Relaxed crystal structures

GeSi2N4 (Fd-3m), relaxed in HSE06:
{"group": "Fd-3m", "origin": 2, "cell": {"a": 7.862}, "sites": [["Ge", "8a", 0.125, 0.125, 0.125], ["Si", "16d", 0.5, 0.5, 0.5], ["N", "32e", 0.2614, 0.2614, 0.2614]]}

CdSiN2 (I-42d), relaxed in HSE06:
{"group": "I-42d", "cell": {"a": 4.785, "c": 8.185}, "sites": [["Cd", "4a", 0, 0, 0], ["Si", "4b", 0, 0, 0.5], ["N", "8d", 0.3416, 0.25, 0.125]]}

GeSi2N4 (P21/m), relaxed in HSE06:
{"group": "P2_1/m", "cell": {"a": 7.769, "b": 2.958, "c": 7.721, "beta": 119.94}, "sites": [["Ge", "2e", 0.1732, 0.25, 0.4041], ["Si", "2e", 0.5924, 0.25, 0.7726], ["Si", "2e", 0.2371, 0.25, 0.83], ["N", "2e", 0.3384, 0.25, 0.6756], ["N", "2e", 0.3372, 0.25, 0.295], ["N", "2e", 0.6983, 0.25, 0.0309], ["N", "2e", 0.9819, 0.25, 0.6785]]}
